Relaxed point defects in Y2Rh6B (Fm-3m)

Each is one defect in a periodic cell, named by the atoms that it adds and removes. Nearby atoms may have rearranged, and its site needn't be the most stable one. Unless it was free, the lattice is the bulk crystal's, which may come from another functional.

One Y vacancy (B6Rh36Y11), relaxed in r2SCAN:
53
Lattice="8.166 -4.083 4.083 8.166 4.083 -4.083 -4.083 4.083 8.166" pbc="T T T"
Rh 8.232 4.149 -1.965
B 0.019 0.017 0.023
Rh 6.054 0.005 0.003
B 8.164 0.001 -0.001
Rh 14.24 0.004 0.001
Rh 12.24 1.995 0
Rh 8.171 2.111 -0.006
B 4.069 4.063 0.02
Rh 6.182 4.084 -0.001
Rh 2.116 0.069 0.069
Rh 4.019 1.966 0.068
Rh 12.243 -0.003 1.992
Rh 4.015 0.07 1.966
Y 6.14 2.038 2.045
Y 10.206 2.042 2.041
Rh 8.171 4.089 1.972
Y 6.122 6.129 2.04
Y 6.124 -2.021 2.061
Rh 8.177 -0.005 2.112
Rh 4.019 4.015 2.117
Rh 1.968 0.071 4.012
Rh 0.066 1.965 4.017
Rh 4.015 2.117 4.013
Rh 2.116 4.014 4.014
B 4.065 0.021 4.062
Rh 6.182 -0.004 4.087
Rh 8.177 1.971 4.088
Rh 12.243 2.091 4.086
B 0.019 4.06 4.066
Rh 6.054 4.08 4.078
B 8.164 4.084 4.082
Rh 10.268 4.09 4.091
Rh 4.081 6.068 4.081
Rh 8.238 -1.968 4.154
Rh 10.138 -0.072 4.155
Y 6.113 -2.042 6.125
Rh 8.238 -0.071 6.051
Y 2.039 2.043 6.133
Y 6.124 2.022 6.104
Y 10.212 2.049 6.128
Rh 4.078 4.078 6.052
Y 2.039 6.126 6.12
Y 6.122 6.116 6.123
Rh 4.074 0 6.171
Rh -0.002 4.085 6.181
Rh 8.166 4.083 6.186
Rh 6.075 -0.001 8.162
Rh 4.083 1.98 8.166
Rh -0.005 2.114 8.171
Rh 8.168 2.086 8.16
Rh 6.185 4.075 8.158
Rh 4.085 0.006 10.163
Y 6.129 2.038 10.2
